Relaxed crystal structures

Ca3Pd (Pnma), relaxed in r2SCAN:
{"group": "Pnma", "cell": {"a": 7.717, "b": 9.802, "c": 6.659}, "sites": [["Ca", "4c", 0.0426, 0.25, 0.1457], ["Ca", "8d", 0.1698, 0.0677, 0.6655], ["Pd", "4c", 0.3775, 0.25, 0.9531]]}

Y3Pd (Pnma), relaxed in r2SCAN:
{"group": "Pnma", "cell": {"a": 7.076, "b": 9.9, "c": 6.453}, "sites": [["Y", "4c", 0.0307, 0.25, 0.1393], ["Y", "8d", 0.1753, 0.0633, 0.6766], ["Pd", "4c", 0.3849, 0.25, 0.9411]]}

LuH2 (Fm-3m), relaxed in r2SCAN:
{"group": "Fm-3m", "cell": {"a": 4.993}, "sites": [["Lu", "4a", 0, 0, 0], ["H", "8c", 0.25, 0.25, 0.25]]}

CaY2Pd (Pnma), relaxed in r2SCAN:
{"group": "Pnma", "cell": {"a": 7.217, "b": 9.911, "c": 6.516}, "sites": [["Ca", "4c", 0.0309, 0.25, 0.1393], ["Y", "8d", 0.1713, 0.0622, 0.675], ["Pd", "4c", 0.3857, 0.25, 0.9199]]}

Y2ScPd (Pnma), relaxed in r2SCAN:
{"group": "Pnma", "cell": {"a": 6.858, "b": 9.458, "c": 6.437}, "sites": [["Sc", "4c", 0.0323, 0.25, 0.1325], ["Y", "8d", 0.1857, 0.0602, 0.6857], ["Pd", "4c", 0.3951, 0.25, 0.9756]]}

Y2ScPd (Pnma), relaxed in PBE:
{"group": "Pnma", "cell": {"a": 6.84, "b": 9.287, "c": 6.52}, "sites": [["Sc", "4c", 0.0275, 0.25, 0.1199], ["Y", "8d", 0.1927, 0.0571, 0.6888], ["Pd", "4c", 0.4061, 0.25, 0.9839]]}

Gd3Pd (Pnma), relaxed in r2SCAN:
{"group": "Pnma", "cell": {"a": 7.139, "b": 10.076, "c": 6.446}, "sites": [["Gd", "4c", 0.04, 0.25, 0.1568], ["Gd", "8d", 0.183, 0.0619, 0.6635], ["Pd", "4c", 0.3856, 0.25, 0.9192]]}

LaY2Pd (Pnma), relaxed in r2SCAN:
{"group": "Pnma", "cell": {"a": 7.178, "b": 10.161, "c": 6.565}, "sites": [["La", "4c", 0.0341, 0.25, 0.1371], ["Y", "8d", 0.1719, 0.0643, 0.6748], ["Pd", "4c", 0.3838, 0.25, 0.9277]]}

Y2ThPd (Pnma), relaxed in r2SCAN:
{"group": "Pnma", "cell": {"a": 6.983, "b": 9.976, "c": 6.56}, "sites": [["Th", "4c", 0.0239, 0.25, 0.1497], ["Y", "8d", 0.1816, 0.0613, 0.6684], ["Pd", "4c", 0.3789, 0.25, 0.9344]]}

Y2AcPd (Pnma), relaxed in r2SCAN:
{"group": "Pnma", "cell": {"a": 7.319, "b": 10.342, "c": 6.625}, "sites": [["Ac", "4c", 0.034, 0.25, 0.1405], ["Y", "8d", 0.1737, 0.0662, 0.6725], ["Pd", "4c", 0.3875, 0.25, 0.912]]}

Sc3Pd (Pnma), relaxed in r2SCAN:
{"group": "Pnma", "cell": {"a": 6.379, "b": 8.879, "c": 6.149}, "sites": [["Sc", "4c", 0.0189, 0.25, 0.1024], ["Sc", "8d", 0.1929, 0.0522, 0.6964], ["Pd", "4c", 0.4236, 0.25, 0.9738]]}

Ca2YPd (Pnma), relaxed in r2SCAN:
{"group": "Pnma", "cell": {"a": 7.529, "b": 9.839, "c": 6.571}, "sites": [["Y", "4c", 0.0421, 0.25, 0.1482], ["Ca", "8d", 0.1758, 0.0662, 0.6664], ["Pd", "4c", 0.3773, 0.25, 0.9692]]}
